Relaxed surfaces of BiY3C (Pm-3m)

Miller indices refer to the conventional cell with roughly a = 4.9 Å. A slab's termination, or an adsorbate's site, needn't be the most stable one. Unless it was free, the lattice is the bulk crystal's, which may come from another functional.

A (100) slab (2 Bi, 2 C and 6 Y atoms), relaxed in r2SCAN with the first 5 atoms held:
10
Lattice="4.9158 0 0 0 4.9158 0 0 0 22.6737" pbc="T T F"
Bi 0 0 6.518
Y 2.458 2.458 6.515
Y 2.458 0 8.858
Y 0 2.458 8.858
C 2.458 2.458 8.858
Bi 0 0 11.325
Y 2.458 2.458 11.355
C 2.458 2.458 13.688
Y 2.458 0 13.938
Y 0 2.458 13.938

A (100) slab (2 Bi, 2 C and 6 Y atoms), relaxed in r2SCAN with the first 5 atoms held:
10
Lattice="4.9158 0 0 0 4.9158 0 0 0 22.6737" pbc="T T F"
Y 2.458 0 6.267
Y 0 2.458 6.267
C 2.458 2.458 6.515
Bi 0 0 8.858
Y 2.458 2.458 8.858
Y 2.458 0 11.305
Y 0 2.458 11.305
C 2.458 2.458 11.407
Bi 0 0 13.674
Y 2.458 2.458 13.697

A (100) slab with H added as an adsorbate (4 Bi, 4 C, 1 H and 12 Y atoms), relaxed in r2SCAN with the first 10 atoms held:
21
Lattice="4.9158 4.9158 0 -4.9158 4.9158 0 0 0 22.6737" pbc="T T F"
Bi 0 0 6.518
Y -2.458 2.458 6.515
Y 2.458 2.458 6.515
Bi 0 4.916 6.518
C -2.458 2.458 8.858
Y 0 2.458 8.858
C 2.458 2.458 8.858
Y -2.458 4.916 8.858
Y 2.458 4.916 8.858
Y 0 7.374 8.858
Bi 0 0 11.286
Y -2.458 2.458 11.33
Y 2.458 2.458 11.33
Bi 0 4.916 11.343
C -2.458 2.458 13.693
C 2.458 2.458 13.693
Y 0 2.473 13.861
Y -2.443 4.916 13.861
Y 2.443 4.916 13.861
Y 0 7.359 13.861
H 0 0 14.584

A (100) slab with H added as an adsorbate (4 Bi, 4 C, 1 H and 12 Y atoms), relaxed in r2SCAN with the first 10 atoms held:
21
Lattice="4.9158 4.9158 0 -4.9158 4.9158 0 0 0 22.6737" pbc="T T F"
Bi 0 0 6.518
Y -2.458 2.458 6.515
Y 2.458 2.458 6.515
Bi 0 4.916 6.518
C -2.458 2.458 8.858
Y 0 2.458 8.858
C 2.458 2.458 8.858
Y -2.458 4.916 8.858
Y 2.458 4.916 8.858
Y 0 7.374 8.858
Bi 0 0.002 11.236
Bi 0 4.891 11.267
Y -2.424 7.366 11.391
Y 2.424 7.366 11.391
C -2.457 2.494 13.718
C 2.457 2.494 13.718
Y 0 1.953 13.93
Y -1.926 4.892 14.031
Y 1.926 4.892 14.031
Y 0 7.86 13.976
H 0 5.807 14.799

A (100) slab (4 Bi, 4 C and 12 Y atoms), relaxed in r2SCAN with the first 10 atoms held:
20
Lattice="4.9158 4.9158 0 -4.9158 4.9158 0 0 0 22.6737" pbc="T T F"
Bi 0 0 6.518
Y -2.458 2.458 6.515
Y 2.458 2.458 6.515
Bi 0 4.916 6.518
C -2.458 2.458 8.858
Y 0 2.458 8.858
C 2.458 2.458 8.858
Y -2.458 4.916 8.858
Y 2.458 4.916 8.858
Y 0 7.374 8.858
Bi 0 0 11.331
Bi 0 4.916 11.331
Y -2.457 2.458 11.355
Y 2.457 2.458 11.355
C -2.458 2.458 13.692
C 2.458 2.458 13.692
Y 0 2.465 13.947
Y -2.464 4.916 13.948
Y 2.464 4.916 13.948
Y 0 7.367 13.948
